Relaxed surfaces of Pt3Ni2Ir3 (P4/mmm)

Miller indices refer to the conventional cell with roughly a = 2.7 Å, c = 14.9 Å. A slab's termination, or an adsorbate's site, needn't be the most stable one. Unless it was free, the lattice is the bulk crystal's, which may come from another functional.

A (104) slab (12 Ir, 8 Ni and 12 Pt atoms, net moment 12 μB), relaxed in r2SCAN:
32
Lattice="2.7236 0 0 0 18.4393 0 0 0 21.1123" pbc="T T F"
Ni 1.362 0.628 7.199
Pt 0 2.946 7.175
Ir 1.362 5.317 7.267
Ir 0 7.606 7.342
Ni 1.362 14.526 7.342
Pt 0 16.839 7.282
Ir 1.362 9.913 7.359
Pt 0 12.311 7.361
Pt 0 1.278 9.341
Ni 1.362 17.458 9.368
Ir 1.362 3.687 9.452
Ir 0 5.997 9.488
Ir 1.362 8.318 9.494
Ni 1.362 12.978 9.469
Pt 0 15.225 9.491
Pt 0 10.745 9.63
Pt 0 18.088 11.482
Ir 1.362 2.075 11.618
Ir 0 4.397 11.624
Pt 0 13.608 11.621
Ni 1.362 15.855 11.643
Ir 1.362 6.707 11.661
Ni 1.362 11.374 11.744
Pt 0 9.116 11.771
Ir 1.362 0.481 13.753
Ir 0 2.788 13.77
Ir 1.362 5.077 13.846
Pt 0 11.994 13.83
Ni 1.362 14.307 13.77
Pt 0 16.522 13.751
Pt 0 7.448 13.938
Ni 1.362 9.765 13.913

A (104) slab with H2O added as an adsorbate (2 H, 36 Ir, 24 Ni, 1 O and 36 Pt atoms, net moment 37.3 μB), relaxed in r2SCAN with the first 48 atoms held:
99
Lattice="8.1707 0 0 0 18.4393 0 0 0 21.1123" pbc="T T F"
Ni 1.362 0.628 5.949
Ni 4.085 0.628 5.949
Ni 6.809 0.628 5.949
Pt 0 2.946 5.925
Pt 2.724 2.946 5.925
Pt 5.447 2.946 5.925
Ir 1.362 5.317 6.017
Ir 4.085 5.317 6.017
Ir 6.809 5.317 6.017
Pt 0 16.839 6.032
Pt 2.724 16.839 6.032
Pt 5.447 16.839 6.032
Ir 0 7.606 6.092
Ir 2.724 7.606 6.092
Ir 5.447 7.606 6.092
Ir 1.362 9.913 6.109
Ir 4.085 9.913 6.109
Ir 6.809 9.913 6.109
Pt 0 12.311 6.111
Pt 2.724 12.311 6.111
Pt 5.447 12.311 6.111
Ni 1.362 14.526 6.092
Ni 4.085 14.526 6.092
Ni 6.809 14.526 6.092
Pt 0 1.278 8.091
Pt 2.724 1.278 8.091
Pt 5.447 1.278 8.091
Ni 1.362 17.458 8.118
Ni 4.085 17.458 8.118
Ni 6.809 17.458 8.118
Ir 1.362 3.687 8.202
Ir 4.085 3.687 8.202
Ir 6.809 3.687 8.202
Ir 0 5.997 8.238
Ir 2.724 5.997 8.238
Ir 5.447 5.997 8.238
Ir 1.362 8.318 8.244
Ir 4.085 8.318 8.244
Ir 6.809 8.318 8.244
Ni 1.362 12.978 8.219
Ni 4.085 12.978 8.219
Ni 6.809 12.978 8.219
Pt 0 15.225 8.241
Pt 2.724 15.225 8.241
Pt 5.447 15.225 8.241
Pt 0 10.745 8.38
Pt 2.724 10.745 8.38
Pt 5.447 10.745 8.38
Pt 0 18.088 10.235
Pt 2.724 18.088 10.235
Pt 5.447 18.088 10.235
Ir 1.362 2.074 10.367
Ir 4.085 2.074 10.367
Ir 6.809 2.074 10.367
Ir 0 4.397 10.375
Ir 2.723 4.397 10.375
Ir 5.447 4.394 10.374
Ir 1.362 6.71 10.412
Ir 4.086 6.708 10.41
Ir 6.809 6.708 10.41
Pt 0 13.605 10.365
Pt 2.723 13.605 10.365
Pt 5.447 13.604 10.369
Ni 1.362 15.854 10.393
Ni 4.086 15.853 10.393
Ni 6.809 15.853 10.393
Pt 0.007 9.124 10.544
Pt 2.716 9.124 10.544
Pt 5.447 9.109 10.507
Ni 1.362 11.369 10.503
Ni 4.088 11.372 10.493
Ni 6.806 11.372 10.493
Ir 1.362 0.481 12.507
Ir 4.086 0.481 12.506
Ir 6.809 0.481 12.506
Ir -0.001 2.785 12.519
Ir 2.724 2.785 12.519
Ir 5.447 2.785 12.519
Ni 1.362 14.307 12.513
Ni 4.085 14.308 12.517
Ni 6.809 14.308 12.517
Pt 0.001 16.522 12.501
Pt 2.723 16.522 12.501
Pt 5.447 16.519 12.501
Ir 1.362 5.07 12.596
Ir 4.088 5.073 12.596
Ir 6.806 5.073 12.596
Ni 4.109 9.77 12.648
Ni 6.785 9.77 12.648
Pt 2.733 12.01 12.575
Pt 5.447 11.994 12.586
Pt 8.162 12.01 12.575
Pt 2.728 7.43 12.683
Pt 5.447 7.448 12.69
Pt 8.166 7.43 12.683
Ni 1.362 9.758 12.788
O 1.362 9.858 14.866
H 0.593 10.395 15.103
H 2.13 10.395 15.103

A (104) slab with NH3 added as an adsorbate (3 H, 36 Ir, 1 N, 24 Ni and 36 Pt atoms, net moment 36.7 μB), relaxed in r2SCAN with the first 48 atoms held:
100
Lattice="8.1707 0 0 0 18.4393 0 0 0 21.1123" pbc="T T F"
Ni 1.362 0.628 5.949
Ni 4.085 0.628 5.949
Ni 6.809 0.628 5.949
Pt 0 2.946 5.925
Pt 2.724 2.946 5.925
Pt 5.447 2.946 5.925
Ir 1.362 5.317 6.017
Ir 4.085 5.317 6.017
Ir 6.809 5.317 6.017
Pt 0 16.839 6.032
Pt 2.724 16.839 6.032
Pt 5.447 16.839 6.032
Ir 0 7.606 6.092
Ir 2.724 7.606 6.092
Ir 5.447 7.606 6.092
Ir 1.362 9.913 6.109
Ir 4.085 9.913 6.109
Ir 6.809 9.913 6.109
Pt 0 12.311 6.111
Pt 2.724 12.311 6.111
Pt 5.447 12.311 6.111
Ni 1.362 14.526 6.092
Ni 4.085 14.526 6.092
Ni 6.809 14.526 6.092
Pt 0 1.278 8.091
Pt 2.724 1.278 8.091
Pt 5.447 1.278 8.091
Ni 1.362 17.458 8.118
Ni 4.085 17.458 8.118
Ni 6.809 17.458 8.118
Ir 1.362 3.687 8.202
Ir 4.085 3.687 8.202
Ir 6.809 3.687 8.202
Ir 0 5.997 8.238
Ir 2.724 5.997 8.238
Ir 5.447 5.997 8.238
Ir 1.362 8.318 8.244
Ir 4.085 8.318 8.244
Ir 6.809 8.318 8.244
Ni 1.362 12.978 8.219
Ni 4.085 12.978 8.219
Ni 6.809 12.978 8.219
Pt 0 15.225 8.241
Pt 2.724 15.225 8.241
Pt 5.447 15.225 8.241
Pt 0 10.745 8.38
Pt 2.724 10.745 8.38
Pt 5.447 10.745 8.38
Pt 5.447 18.077 10.217
Pt 0.005 18.107 10.264
Pt 2.719 18.107 10.264
Ir 1.362 2.066 10.383
Ir 4.084 2.073 10.363
Ir 6.81 2.073 10.363
Ir 0.004 4.392 10.373
Ir 2.719 4.392 10.373
Ir 5.447 4.398 10.372
Ir 1.362 6.704 10.414
Ir 4.086 6.709 10.413
Ir 6.808 6.709 10.413
Pt 0.001 13.608 10.37
Pt 2.723 13.608 10.371
Pt 5.447 13.607 10.373
Ni 1.362 15.863 10.385
Ni 4.081 15.857 10.385
Ni 6.813 15.857 10.385
Pt 0 9.116 10.52
Pt 2.724 9.116 10.52
Pt 5.447 9.118 10.524
Ni 1.362 11.374 10.497
Ni 4.085 11.375 10.495
Ni 6.809 11.374 10.495
Ir 4.118 0.483 12.497
Ir 6.776 0.483 12.497
Ir 2.743 2.791 12.518
Ir 5.447 2.795 12.52
Ir 8.151 2.791 12.518
Ni 1.362 14.296 12.517
Ni 4.09 14.295 12.519
Ni 6.804 14.295 12.519
Pt 2.729 16.497 12.495
Pt 5.447 16.513 12.492
Pt 8.166 16.497 12.495
Ir 1.361 0.452 12.631
Ir 1.362 5.073 12.596
Ir 4.082 5.08 12.594
Ir 6.812 5.08 12.594
Pt 0 11.991 12.582
Pt 2.724 11.991 12.582
Pt 5.447 11.987 12.582
Pt 0 7.448 12.69
Pt 2.723 7.449 12.69
Pt 5.447 7.447 12.69
Ni 1.362 9.765 12.663
Ni 4.083 9.762 12.666
Ni 6.812 9.762 12.666
N 1.361 0.4 14.743
H 0.531 0.869 15.092
H 2.186 0.877 15.093
H 1.365 17.88 15.075

A (104) slab with NH3 added as an adsorbate (3 H, 36 Ir, 1 N, 24 Ni and 36 Pt atoms, net moment 37.1 μB), relaxed in r2SCAN with the first 48 atoms held:
100
Lattice="8.1707 0 0 0 18.4393 0 0 0 21.1123" pbc="T T F"
Ni 1.362 0.628 5.949
Ni 4.085 0.628 5.949
Ni 6.809 0.628 5.949
Pt 0 2.946 5.925
Pt 2.724 2.946 5.925
Pt 5.447 2.946 5.925
Ir 1.362 5.317 6.017
Ir 4.085 5.317 6.017
Ir 6.809 5.317 6.017
Pt 0 16.839 6.032
Pt 2.724 16.839 6.032
Pt 5.447 16.839 6.032
Ir 0 7.606 6.092
Ir 2.724 7.606 6.092
Ir 5.447 7.606 6.092
Ir 1.362 9.913 6.109
Ir 4.085 9.913 6.109
Ir 6.809 9.913 6.109
Pt 0 12.311 6.111
Pt 2.724 12.311 6.111
Pt 5.447 12.311 6.111
Ni 1.362 14.526 6.092
Ni 4.085 14.526 6.092
Ni 6.809 14.526 6.092
Pt 0 1.278 8.091
Pt 2.724 1.278 8.091
Pt 5.447 1.278 8.091
Ni 1.362 17.458 8.118
Ni 4.085 17.458 8.118
Ni 6.809 17.458 8.118
Ir 1.362 3.687 8.202
Ir 4.085 3.687 8.202
Ir 6.809 3.687 8.202
Ir 0 5.997 8.238
Ir 2.724 5.997 8.238
Ir 5.447 5.997 8.238
Ir 1.362 8.318 8.244
Ir 4.085 8.318 8.244
Ir 6.809 8.318 8.244
Ni 1.362 12.978 8.219
Ni 4.085 12.978 8.219
Ni 6.809 12.978 8.219
Pt 0 15.225 8.241
Pt 2.724 15.225 8.241
Pt 5.447 15.225 8.241
Pt 0 10.745 8.38
Pt 2.724 10.745 8.38
Pt 5.447 10.745 8.38
Pt 0.002 18.087 10.229
Pt 2.722 18.087 10.229
Pt 5.447 18.091 10.237
Ir 1.362 2.075 10.368
Ir 4.085 2.075 10.368
Ir 6.809 2.075 10.368
Ir 0 4.396 10.376
Ir 2.724 4.396 10.376
Ir 5.447 4.396 10.377
Ir 1.362 6.707 10.413
Ir 4.085 6.706 10.413
Ir 6.809 6.706 10.413
Pt 0.009 13.618 10.4
Pt 2.714 13.618 10.4
Pt 5.447 13.597 10.355
Ni 1.362 15.846 10.405
Ni 4.089 15.854 10.384
Ni 6.805 15.854 10.384
Pt 0 9.115 10.52
Pt 2.724 9.115 10.52
Pt 5.447 9.114 10.521
Ni 1.362 11.378 10.486
Ni 4.086 11.376 10.489
Ni 6.808 11.376 10.489
Ir 1.362 0.484 12.504
Ir 4.08 0.486 12.507
Ir 6.814 0.486 12.507
Ir 0.001 2.789 12.522
Ir 2.723 2.789 12.522
Ir 5.447 2.781 12.521
Ni 4.118 14.308 12.498
Ni 6.776 14.308 12.498
Pt 2.736 16.533 12.486
Pt 5.447 16.526 12.504
Pt 8.158 16.533 12.486
Ir 1.362 5.074 12.598
Ir 4.087 5.074 12.598
Ir 6.808 5.074 12.598
Pt 2.731 11.956 12.57
Pt 5.447 11.989 12.581
Pt 8.163 11.956 12.57
Pt 0 7.442 12.69
Pt 2.724 7.442 12.69
Pt 5.447 7.442 12.691
Ni 1.362 9.75 12.662
Ni 4.096 9.752 12.666
Ni 6.798 9.752 12.666
Ni 1.362 14.285 12.692
N 1.362 14.308 14.712
H 1.362 15.266 15.049
H 0.541 13.839 15.084
H 2.182 13.839 15.084
